Relaxed surfaces of Al5PSi18C20N4 (Pm)

Miller indices refer to the conventional cell with roughly a = 5.3 Å, b = 6.1 Å, c = 15.2 Å, beta = 96.7°. A slab's termination, or an adsorbate's site, needn't be the most stable one. Unless it was free, the lattice is the bulk crystal's, which may come from another functional.

A (010) slab (10 Al, 40 C, 8 N, 2 P and 36 Si atoms), relaxed in r2SCAN with the first 48 atoms held:
96
Lattice="5.334 0 0 1.7657 15.1302 0 0 0 24.8283" pbc="T T F"
Al 5.311 0.009 10.046
C 3.449 0.655 10.046
Si 3.532 2.526 10.046
C 1.755 3.133 10.046
Si 1.764 5.05 10.046
C 3.546 5.662 10.046
Si 3.546 7.58 10.046
C 1.768 8.195 10.046
Al 1.774 10.169 10.046
N 3.571 10.844 10.046
Si 3.542 12.62 10.046
C 1.774 13.15 10.046
Si 2.667 0.016 11.588
Si 0.883 2.538 11.605
C 4.438 3.14 11.585
Si 4.438 5.054 11.587
C 0.883 5.665 11.588
Si 6.216 7.578 11.587
C 4.437 8.182 11.59
Al 4.439 10.146 11.593
N 6.215 10.859 11.611
Si 6.218 12.633 11.572
C 4.438 13.238 11.587
C 0.897 0.632 11.697
P 0.032 0.041 13.131
C 3.636 0.607 13.131
Si 3.566 2.549 13.131
C 1.785 3.156 13.131
Si 1.778 5.062 13.131
C 3.555 5.664 13.131
Si 3.552 7.573 13.131
C 1.773 8.175 13.131
Al 1.769 10.133 13.131
N 3.535 10.872 13.131
Si 3.562 12.643 13.131
C 1.774 13.308 13.131
C 0.897 0.632 14.565
Si 2.667 0.016 14.674
Si 0.883 2.538 14.657
C 4.438 3.14 14.677
Si 4.438 5.054 14.675
C 0.883 5.665 14.674
Si 6.216 7.578 14.676
C 4.437 8.182 14.672
Al 4.439 10.146 14.669
N 6.215 10.859 14.651
Si 6.218 12.633 14.69
C 4.438 13.238 14.675
C 1.771 8.231 6.944
C 3.653 0.648 7.003
C 1.842 3.21 7.008
C 3.55 5.743 6.989
N 3.472 10.968 7.023
C 1.771 13.372 7.018
Al 1.887 10.066 7.076
Si 3.419 2.432 7.194
Si 1.974 4.965 7.185
Si 3.354 7.481 7.196
Si 3.358 12.603 7.225
P 6.935 15.066 7.231
C 0.938 0.683 8.34
Si 0.897 2.572 8.448
Si 0.894 7.604 8.443
Al 4.435 10.161 8.44
N 6.196 10.866 8.45
Si 2.672 0.023 8.475
C 4.473 3.174 8.482
Si 4.442 5.082 8.463
C 0.874 5.685 8.478
C 4.458 8.206 8.479
Si 6.213 12.626 8.489
C 4.461 13.273 8.504
C 3.469 0.674 16.224
C 1.77 3.163 16.229
C 3.525 5.686 16.228
C 1.781 8.217 16.229
N 3.567 10.848 16.231
C 1.802 13.177 16.215
Al 5.311 0.02 16.315
Si 3.523 2.533 16.253
Si 1.764 5.058 16.257
Si 3.544 7.595 16.275
Al 1.787 10.184 16.277
Si 3.553 12.62 16.278
Si 4.611 4.94 17.522
Si 6.015 7.475 17.514
Si 6.03 12.553 17.504
Si 4.215 15.051 17.547
Si 0.717 2.395 17.563
C 4.472 3.202 17.681
C 0.854 5.737 17.707
Al 4.565 10.091 17.653
N 6.184 10.912 17.725
C 4.434 8.241 17.752
C 4.441 13.275 17.752
C 0.918 0.685 17.929

A (100) slab (10 Al, 40 C, 8 N, 2 P and 36 Si atoms), relaxed in r2SCAN with the first 43 atoms held:
96
Lattice="6.1711 0 0 0 15.2329 0 0 0 23.8489" pbc="T T F"
N 0 3.43 9.836
Si 0 6.675 10.19
Si 3.086 6.68 10.197
Si 1.543 14.29 10.194
Si 4.628 14.29 10.194
C 1.542 0.951 10.421
C 4.63 0.951 10.421
C 0 8.58 10.412
C 3.086 8.576 10.421
Al 1.548 4.023 10.78
Al 4.623 4.023 10.78
Si 0 11.696 10.762
Si 3.086 11.67 10.793
C 0 13.564 10.896
C 1.545 5.973 11.006
C 4.627 5.973 11.006
C 3.086 13.591 11.088
Si 1.541 9.08 11.369
Si 4.63 9.08 11.369
C 1.54 10.981 11.591
C 4.632 10.981 11.591
Si 1.526 1.346 12.258
Si 4.645 1.346 12.258
N 1.565 3.109 12.462
N 4.606 3.109 12.462
Si 1.541 6.367 12.843
Si 4.63 6.367 12.843
Al 0 13.99 12.821
P 3.086 13.952 12.872
C 3.086 0.573 13.065
C 0 0.73 13.082
C 1.542 8.268 13.065
C 4.629 8.268 13.065
Al 0 3.69 13.428
Al 3.086 3.726 13.428
Si 1.559 11.373 13.428
Si 4.612 11.373 13.428
C 0 5.652 13.651
C 3.086 5.671 13.658
C 1.652 13.265 13.663
C 4.519 13.265 13.663
Si 0 8.776 14.012
Si 3.086 8.762 14.024
Si 1.555 2.012 7.181
Si 4.616 2.012 7.181
N 1.557 3.663 7.24
N 4.614 3.663 7.24
P 3.086 14.53 7.35
C 0 1.257 7.719
C 3.086 1.147 7.757
Si 1.541 7.106 7.818
Si 4.63 7.106 7.818
C 1.543 8.84 7.846
C 4.628 8.84 7.846
Al 0 14.589 7.754
Al 0 4.288 8.026
Al 3.086 4.313 8.029
C 0 6.231 8.278
C 3.086 6.246 8.286
Si 1.566 12.007 8.298
Si 4.605 12.007 8.298
C 1.669 13.849 8.317
C 4.502 13.849 8.317
Si 3.086 9.34 8.673
Si 0 9.357 8.656
C 3.086 11.231 8.915
C 0 11.272 8.858
Si 0 1.689 9.65
Si 3.086 1.669 9.644
N 3.086 3.42 9.794
C 3.086 10.628 14.199
C 0 10.684 14.197
Si 0 0.996 14.97
Si 3.086 0.973 14.997
N 0 2.775 15.113
N 3.086 2.754 15.079
Si 0 5.964 15.565
Si 3.086 5.972 15.57
Si 1.524 13.785 15.582
Si 4.647 13.785 15.582
C 1.538 0.367 15.68
C 4.633 0.367 15.68
C 0 7.876 15.748
C 3.086 7.876 15.76
Al 1.547 3.369 15.942
Al 4.625 3.369 15.942
C 3.086 12.908 16.022
Si 3.086 11.048 16.125
C 0 12.929 16.08
C 1.545 5.232 16.183
C 4.626 5.232 16.183
Si 0 11.098 16.163
Si 1.54 8.617 16.434
Si 4.631 8.617 16.434
C 1.54 10.318 16.744
C 4.631 10.318 16.744

A (001) slab (5 Al, 20 C, 4 N, 1 P and 18 Si atoms), relaxed in r2SCAN with the first 16 atoms held:
48
Lattice="5.334 0 0 0 6.1711 0 0 0 27.2188" pbc="T T F"
C 0.003 0 12.073
C 2.672 1.545 12.085
C 0.007 3.086 12.092
C 2.672 4.627 12.085
Si 1.78 0 12.688
Si 4.451 1.541 12.69
Si 1.786 3.086 12.694
Si 4.451 4.63 12.69
C 1.78 0 14.606
C 4.451 1.542 14.603
C 1.789 3.086 14.603
C 4.451 4.629 14.603
Si 5.332 0 15.218
Si 2.673 1.541 15.213
Si 0.012 3.086 15.206
Si 2.673 4.63 15.213
C 0.005 0 7.224
C 2.672 1.543 7.223
C 0.005 3.086 7.223
C 2.672 4.628 7.223
Si 1.784 0 7.613
Si 4.451 1.543 7.614
Si 1.784 3.086 7.616
Si 4.451 4.628 7.614
N 1.787 0 9.442
N 4.452 1.545 9.443
N 1.784 3.086 9.444
N 4.452 4.626 9.443
Al 0.006 0 10.08
Al 2.673 1.543 10.087
Al 0.007 3.086 10.092
Al 2.673 4.628 10.087
C 0.015 3.086 17.137
C 5.319 0 17.167
C 2.673 1.535 17.152
C 2.673 4.636 17.152
Si 1.757 0 17.724
Si 4.452 1.566 17.738
Si 1.795 3.086 17.716
Si 4.452 4.606 17.738
C 1.87 3.086 19.642
C 1.672 0 19.717
C 4.448 1.659 19.681
C 4.448 4.512 19.681
Al 3.563 0 20.07
Si 0.894 1.586 20.135
Si 0.894 4.585 20.135
P 3.562 3.086 20.446

A (10-1) slab (10 Al, 40 C, 8 N, 2 P and 36 Si atoms), relaxed in r2SCAN with the first 37 atoms held:
96
Lattice="6.1711 0 0 0 15.5453 0 0 0 23.8468" pbc="T T F"
C 3.086 0.244 9.893
Si 1.526 3.452 9.975
Si 4.645 3.452 9.975
Si 0 13.898 10.233
Al 0 6.055 10.275
Al 3.086 6.089 10.263
Si 3.086 13.883 10.271
C 3.086 3 10.997
C 0 3.154 10.96
C 0 10.849 10.966
C 3.086 10.848 10.975
C 1.54 13.508 11.255
C 4.632 13.508 11.255
Al 0 1.211 11.387
P 3.086 1.192 11.447
Si 0 8.982 11.406
Si 3.086 8.989 11.411
Si 1.541 11.645 11.695
Si 4.63 11.645 11.695
N 0 5.81 12.18
N 3.086 5.775 12.152
C 1.652 0.816 12.425
C 4.519 0.816 12.425
C 1.545 8.6 12.412
C 4.627 8.6 12.412
Si 0 4.075 12.559
Si 3.086 4.058 12.584
Si 1.559 14.502 12.849
Si 4.612 14.502 12.849
Al 1.548 6.689 12.864
Al 4.623 6.689 12.864
C 1.542 3.68 13.574
C 4.63 3.68 13.574
C 1.542 11.459 13.566
C 4.629 11.459 13.566
C 0 14.123 13.834
C 3.086 14.108 13.868
N 3.086 4.433 6.929
N 0 4.637 7.073
C 2.423 7.229 7.447
C 3.748 7.229 7.447
C 2.337 15.032 7.412
C 3.834 15.032 7.412
Al 1.63 5.426 7.532
Al 4.541 5.426 7.532
Si 3.086 2.951 7.584
Si 0 3.075 7.612
Si 1.641 13.433 7.887
Si 4.53 13.433 7.887
C 1.529 2.382 8.326
C 4.642 2.382 8.326
C 1.551 10.16 8.508
C 4.62 10.16 8.508
C 0 12.884 8.55
C 3.086 12.702 8.695
Si 1.592 0.517 8.755
Si 4.579 0.517 8.755
Si 1.604 8.41 8.86
Si 4.567 8.41 8.86
Si 0 10.966 8.984
Si 3.086 10.91 9.102
N 1.574 5.165 9.525
N 4.598 5.165 9.525
C 0 0.128 9.624
C 0 7.916 9.731
C 3.086 7.99 9.927
Si 1.559 1.838 14.045
Si 4.612 1.838 14.045
Si 1.522 9.574 14.019
Si 4.649 9.574 14.019
Si 0 12.286 14.258
Si 3.086 12.276 14.277
N 1.595 6.428 14.713
N 4.576 6.428 14.713
C 0 1.433 14.997
C 3.086 9.211 15.03
C 3.086 1.475 15.075
C 0 9.086 15.073
Si 1.562 4.695 15.209
Si 4.609 4.695 15.209
Al 3.086 7.297 15.286
Al 0 7.01 15.467
Si 0 15.165 15.499
Si 3.086 15.173 15.527
C 3.086 4.302 16.067
C 0 4.642 16.128
C 0 11.992 16.217
C 3.086 12.003 16.238
C 1.537 14.647 16.343
C 4.634 14.647 16.343
Al 0 2.718 16.548
Si 0 10.124 16.631
Si 1.539 12.943 16.614
Si 4.632 12.943 16.614
P 3.086 2.588 16.656
Si 3.086 10.145 16.656

A (110) slab (15 Al, 60 C, 12 N, 3 P and 54 Si atoms), relaxed in r2SCAN with the first 53 atoms held:
144
Lattice="8.1568 0 0 1.1546 15.1891 0 0 0 25.9703" pbc="T T F"
Si 1.166 7.231 10.801
Al 5.838 14.827 10.782
C 7.574 11.677 10.851
C 4.664 1.618 10.98
C 1.164 9.133 10.971
Al 4.664 4.586 11.242
Si 6.4 2.103 11.349
Si 1.157 12.236 11.253
C 4.667 6.554 11.412
N 6.431 3.869 11.529
C 1.111 14.165 11.477
Si 4.67 9.686 11.685
Si 6.412 7.138 11.802
C 4.676 11.597 11.847
Si 2.912 14.73 11.804
C 1.755 1.441 11.976
C 6.413 9.044 11.972
Al 1.75 4.521 12.245
Si 6.425 12.157 12.258
Si 3.507 2.027 12.359
C 1.753 6.477 12.418
N 3.488 3.794 12.537
C 6.486 14.05 12.496
Si 1.755 9.593 12.696
Si 3.505 7.048 12.805
P 8.137 14.614 12.83
C 1.756 11.499 12.865
C 6.997 1.283 12.976
C 3.505 8.958 12.974
Si 3.514 12.083 13.239
Al 7.001 4.445 13.252
C 3.568 13.952 13.341
Si 0.603 1.924 13.38
C 6.998 6.395 13.427
N 0.575 3.694 13.509
Si 6.995 9.496 13.704
Si 0.592 6.961 13.814
Si 5.246 14.552 13.813
C 6.99 11.395 13.877
C 4.087 1.263 13.985
C 8.748 8.867 13.982
Si 8.735 11.982 14.246
Al 4.092 4.343 14.261
Si 5.828 1.826 14.382
C 4.09 6.299 14.43
C 8.656 13.885 14.364
N 5.846 3.592 14.518
Si 4.087 9.415 14.704
Si 5.835 6.876 14.821
Al 2.35 14.472 14.802
C 4.086 11.322 14.871
C 1.176 1.263 15
C 5.833 8.778 14.99
Al 8.267 4.914 7.35
C 8.202 6.77 7.393
C 0.172 0.989 7.482
N 1.606 3.886 7.495
Si 4.129 12.736 7.525
Si 1.492 2.205 7.588
C 4.573 14.462 7.6
Si 8.352 10.146 7.886
C 8.286 11.906 7.851
C 5.25 1.734 7.974
Si 1.521 7.529 7.999
C 1.743 9.293 7.974
Si 6.179 15.179 8.004
Si 1.743 12.723 8.159
Si 6.993 2.109 8.318
Al 5.335 4.857 8.337
N 7.004 3.953 8.372
C 5.283 6.724 8.425
C 1.757 14.835 8.352
Si 6.978 7.311 8.673
C 5.232 11.813 8.765
P 3.487 15.059 8.836
C 6.994 9.286 8.857
Si 5.326 9.975 8.912
C 2.425 1.63 9.063
Al 2.333 4.696 9.106
Si 7.06 12.429 9.121
Si 4.152 2.276 9.321
C 7.093 14.274 9.276
C 2.368 6.678 9.383
N 4.079 4.032 9.459
Si 2.324 9.873 9.622
Si 4.124 7.237 9.73
C 2.321 11.823 9.824
Si 8.728 14.968 9.832
C 4.068 9.191 9.936
C 7.567 1.623 10.051
Al 7.591 4.667 10.204
Si 4.043 12.364 10.258
Si 1.16 2.185 10.396
C 7.584 6.661 10.398
C 3.963 14.238 10.352
N 1.188 3.944 10.491
Si 7.585 9.772 10.702
Si 2.912 1.772 15.346
Al 1.177 4.229 15.276
Si 5.839 11.882 15.313
C 1.153 6.212 15.447
C 5.757 13.799 15.49
N 2.946 3.524 15.551
Si 1.18 9.325 15.704
Si 2.904 6.781 15.806
C 1.158 11.247 15.782
Si 7.549 14.378 15.793
C 6.425 1.052 15.972
C 2.92 8.688 15.994
Si 2.884 11.763 16.239
Si 8.151 1.656 16.398
Al 6.385 4.095 16.352
C 6.427 6.08 16.45
C 2.981 13.631 16.532
N 8.146 3.41 16.562
Si 6.42 9.243 16.792
Si 8.154 6.666 16.919
P 4.629 14.25 16.9
C 3.503 0.89 16.961
C 6.411 11.139 17.039
C 8.169 8.622 17.059
Si 8.344 11.754 17.304
Si 5.284 1.519 17.43
Al 3.604 3.984 17.381
C 8.21 13.612 17.426
N 5.257 3.217 17.511
C 3.54 5.946 17.488
Si 5.172 6.762 17.583
Si 1.681 14.353 17.565
Si 3.548 9.068 17.813
C 5.246 8.471 17.929
C 0.582 0.865 17.997
C 3.145 10.933 17.971
Si 2.205 1.535 18.097
Al 0.749 4.019 18.176
Si 4.953 11.784 18.207
C 1.59 10.953 18.361
C 5.153 13.575 18.385
N 2.328 3.136 18.463
C 0.583 5.838 18.452
Si 1.047 9.228 18.521
Al 6.826 14.528 18.539
Si 2.184 6.563 18.578
C 2.412 8.237 18.993

A (010) slab (20 Al, 80 C, 16 N, 4 P and 72 Si atoms), relaxed in r2SCAN:
192
Lattice="10.6679 0 0 -3.5683 15.1302 0 0 0 26.2621" pbc="T T F"
C -0.015 1.97 6.87
C -1.657 14.459 6.895
Al 0.244 0.12 7.037
N 8.823 4.214 7.006
Al -0.169 4.985 7.042
C -0.024 6.829 6.957
C -1.753 9.38 7
C 0.002 11.9 7.036
Si 9.08 2.597 7.179
Si -1.568 7.64 7.19
Si -0.176 10.172 7.195
Si -1.525 12.756 7.158
Si 2.828 0.107 8.252
Si 0.96 2.484 8.335
C 7.909 1.791 8.406
Al 7.878 4.961 8.394
C 7.93 6.913 8.444
Si 0.952 7.464 8.394
C 0.933 9.395 8.443
Si 7.946 10.04 8.416
C -2.703 11.961 8.405
Si 0.987 12.659 8.402
C 2.669 1.922 8.479
N 0.866 4.243 8.469
C 0.947 14.527 8.545
C 6.159 14.461 8.506
N 6.212 4.165 8.621
Al 2.581 4.998 8.622
C 2.654 6.851 8.552
C 6.233 9.443 8.582
C 2.658 11.938 8.581
Si 6.254 2.531 8.737
Si 2.545 10.193 8.741
Si 4.47 15.124 8.726
Si 6.318 7.707 8.762
Si 6.339 12.643 8.755
C -0.022 1.824 10.008
Si 3.474 2.465 9.984
N 8.862 4.248 10.017
Al -0.03 5 10
Al 5.281 4.97 10.015
C -0.021 6.963 10.019
Si 3.513 7.509 9.999
Si -1.779 7.569 10.048
C -1.794 9.481 10.023
Si 5.321 10.041 10.031
Si -0.019 10.088 10.033
C -0.001 11.997 10.011
Si -1.763 12.622 10.043
Si 3.519 12.552 10.04
C -1.857 14.533 10.007
P 1.688 15.067 9.992
C 5.277 1.78 10.083
Si 8.888 2.503 10.081
N 3.539 4.234 10.066
C 5.303 6.925 10.061
C 3.553 9.432 10.06
C 5.308 11.958 10.059
C 3.438 14.489 10.078
P -3.537 15.127 10.066
N 0.855 4.274 11.539
C 0.863 14.497 11.479
C 6.198 14.5 11.454
C 2.645 1.895 11.594
C 7.962 1.888 11.58
Si 0.872 2.502 11.579
Si 6.179 2.508 11.639
N 6.179 4.273 11.585
Al 2.636 4.992 11.587
Al 7.959 4.982 11.559
C 2.656 6.957 11.607
C 7.976 6.951 11.568
Si 0.874 7.548 11.564
Si 6.2 7.555 11.62
C 0.884 9.471 11.569
C 6.202 9.47 11.61
Si 2.66 10.075 11.617
Si 7.989 10.073 11.57
C -2.669 11.992 11.565
C 2.671 11.989 11.619
Si 0.882 12.599 11.552
Si 6.233 12.598 11.607
Si -0.908 15.127 11.554
Si 4.433 15.118 11.625
C -0.036 1.98 13.105
Si 3.531 2.519 13.124
Si 8.865 2.519 13.138
N 3.497 4.29 13.148
N 8.831 4.29 13.114
Al -0.037 4.964 13.109
C -0.02 6.939 13.113
C 5.314 6.939 13.149
Si 3.539 7.552 13.143
Si 8.873 7.552 13.12
C -1.782 9.471 13.112
Si -0.003 10.08 13.112
Si 5.331 10.08 13.15
C 0.01 11.999 13.122
C 5.344 11.999 13.14
Si -1.765 12.606 13.115
Si 3.569 12.606 13.147
C -1.691 14.475 13.113
C 3.643 14.475 13.15
Al -3.554 15.127 13.137
Al 1.78 15.127 13.126
C 5.298 1.98 13.157
Al 5.297 4.964 13.153
C 3.552 9.471 13.151
Si 0.845 2.508 14.623
Si 0.866 7.555 14.642
Si 7.994 10.075 14.645
C -2.663 11.989 14.644
Si -0.901 15.118 14.638
C 2.628 1.888 14.682
C 7.979 1.895 14.668
Si 6.206 2.502 14.684
N 0.845 4.273 14.678
N 6.189 4.274 14.724
Al 2.625 4.982 14.703
Al 7.97 4.992 14.676
C 2.642 6.951 14.694
C 7.99 6.957 14.655
Si 6.208 7.548 14.698
C 0.868 9.47 14.652
C 6.218 9.471 14.693
Si 2.655 10.073 14.692
C 2.665 11.992 14.697
Si 0.899 12.598 14.656
Si 6.216 12.599 14.71
Si 4.426 15.127 14.708
C 0.864 14.5 14.809
C 6.197 14.497 14.783
C -0.057 1.78 16.179
Si 3.554 2.503 16.182
N 3.528 4.248 16.245
N 8.873 4.234 16.196
Al -0.053 4.97 16.247
C -0.031 6.925 16.201
C 5.313 6.963 16.243
Si 3.555 7.569 16.215
C -1.781 9.432 16.202
C 3.54 9.481 16.24
Si -0.013 10.041 16.232
Si 5.315 10.088 16.229
C -0.026 11.958 16.203
Si -1.815 12.552 16.222
Si 3.571 12.622 16.219
C -1.896 14.489 16.184
P 1.797 15.127 16.196
C 5.312 1.824 16.254
Si 8.808 2.465 16.278
Al 5.304 5 16.262
Si 8.847 7.509 16.263
C 5.333 11.997 16.251
C 3.477 14.533 16.255
P 7.022 15.067 16.27
Si 0.92 2.531 17.525
Si 0.984 7.707 17.5
Si 7.879 10.193 17.521
Si 1.005 12.643 17.507
Si -0.864 15.124 17.536
N 0.878 4.165 17.641
Al 7.915 4.998 17.641
C 7.988 6.851 17.71
C 0.899 9.443 17.681
C -2.676 11.938 17.681
C 6.281 14.527 17.718
C 8.003 1.922 17.784
N 6.2 4.243 17.794
C 2.596 6.913 17.818
C 6.267 9.395 17.819
Si 2.612 10.04 17.846
C 0.825 14.461 17.757
C 2.575 1.791 17.856
Si 6.294 2.484 17.927
Al 2.544 4.961 17.868
Si 6.286 7.464 17.868
C 2.631 11.961 17.857
Si 6.32 12.659 17.86
Si 8.161 0.107 18.01
Si 3.746 2.597 19.083
Si 3.766 7.64 19.072
Si 5.158 10.172 19.067
Si 3.809 12.756 19.104
Al 5.578 0.12 19.225
Al 5.165 4.985 19.22
C 5.336 11.9 19.226
N 3.489 4.214 19.256
C 5.31 6.829 19.305
C 3.581 9.38 19.262
C 5.319 1.97 19.392
C 3.677 14.459 19.367
